Relaxed structures: Fm-3m Ag(100) on I4/mmm Rb2CaH4(001)

5 cells of Ag(100) on 2 of Rb2CaH4(001), with [031] along [1-10]; the film is strained by −2.3% and −2.3% in the plane and +3.1% along its normal. The learned potential PET-MAD placed the film on the substrate, for up to three pairs of terminations. DFT then relaxed up to 6 Å on each side of the interface, with the rest of the substrate held and the rest of the film rigid, and the same atoms of each slab alone.

The interface (Ag30Ca6H24Rb12), relaxed in r2SCAN+rVV10:
72
Lattice="4.459 4.459 0 -4.459 4.459 0 0 0 46.08" pbc="T T F"
H 0 4.451 6.961
H 0 8.91 6.961
Rb -2.229 6.684 7.057
Rb 2.23 6.684 7.057
Ca -0.001 0.001 9.253
H 0.004 2.231 9.273
H -2.232 4.461 9.27
Ca -0.001 4.46 9.253
H 2.227 4.461 9.27
H 0.003 6.69 9.273
Rb -2.23 2.229 11.427
Rb 2.229 2.229 11.427
H 0 0 11.55
H 0 4.459 11.55
H -2.229 2.229 14.303
H 2.229 2.229 14.303
Rb 0 0 14.426
Rb 0 4.459 14.426
Ca -2.23 2.229 16.605
H 0 2.229 16.605
Ca 2.229 2.229 16.605
H -2.229 4.459 16.605
H 2.229 4.459 16.605
H 0 6.688 16.605
Rb 0 0 18.783
Rb 0 4.459 18.783
H -2.23 2.229 18.906
H 2.229 2.229 18.906
H 0 0 21.659
H 0 4.459 21.659
Rb -2.229 2.229 21.783
Rb 2.229 2.229 21.783
H -0.001 6.693 23.815
H -2.229 4.463 23.871
Ca -0.019 4.49 23.949
H 2.229 4.464 23.931
Ca 0.019 8.895 23.948
H -0.001 2.234 23.965
Rb 2.209 2.294 25.902
Rb 2.249 6.636 25.903
H -0.143 4.814 26.376
H 0.15 8.589 26.376
Ag -0.394 5.29 28.347
Ag 0.411 8.137 28.342
Ag 1.343 1.806 28.847
Ag -1.324 2.706 28.843
Ag 2.239 4.485 28.759
Ag 1.291 6.295 30.69
Ag -1.271 7.136 30.692
Ag -0.443 0.886 30.805
Ag 0.462 3.628 30.806
Ag -2.22 4.485 30.753
Ag 1.358 1.816 32.859
Ag -1.338 2.698 32.859
Ag 2.24 4.487 32.856
Ag -0.438 5.385 32.863
Ag 0.458 8.048 32.863
Ag -0.436 0.919 34.961
Ag 0.456 3.595 34.961
Ag -2.219 4.487 34.961
Ag 1.348 6.27 34.961
Ag -1.327 7.162 34.961
Ag 1.343 1.807 37.072
Ag -1.332 2.699 37.072
Ag 2.235 4.483 37.072
Ag -0.44 5.375 37.072
Ag 0.452 8.05 37.072
Ag -0.441 0.917 39.149
Ag 0.451 3.592 39.149
Ag -2.224 4.484 39.149
Ag 1.343 6.268 39.149
Ag -1.332 7.159 39.149

The strained slab of Fm-3m Ag(100) alone (Ag30), relaxed in r2SCAN+rVV10:
30
Lattice="4.459 4.459 0 -4.459 4.459 0 0 0 24" pbc="T T F"
Ag 1.351 1.818 6.76
Ag -1.324 2.709 6.76
Ag 2.243 4.493 6.76
Ag -0.433 5.385 6.76
Ag 0.459 8.06 6.76
Ag -0.432 0.925 8.837
Ag 0.459 3.6 8.837
Ag -2.216 4.492 8.837
Ag 1.351 6.276 8.837
Ag -1.324 7.168 8.837
Ag 1.353 1.817 10.948
Ag -1.323 2.709 10.948
Ag 2.244 4.492 10.948
Ag -0.431 5.384 10.948
Ag 0.461 8.059 10.948
Ag -0.43 0.925 13.052
Ag 0.462 3.601 13.052
Ag -2.214 4.492 13.052
Ag 1.354 6.276 13.052
Ag -1.322 7.168 13.052
Ag 1.349 1.813 15.163
Ag -1.326 2.705 15.163
Ag 2.241 4.489 15.163
Ag -0.435 5.38 15.163
Ag 0.457 8.056 15.163
Ag -0.435 0.923 17.24
Ag 0.457 3.598 17.24
Ag -2.219 4.49 17.24
Ag 1.349 6.273 17.24
Ag -1.327 7.165 17.24
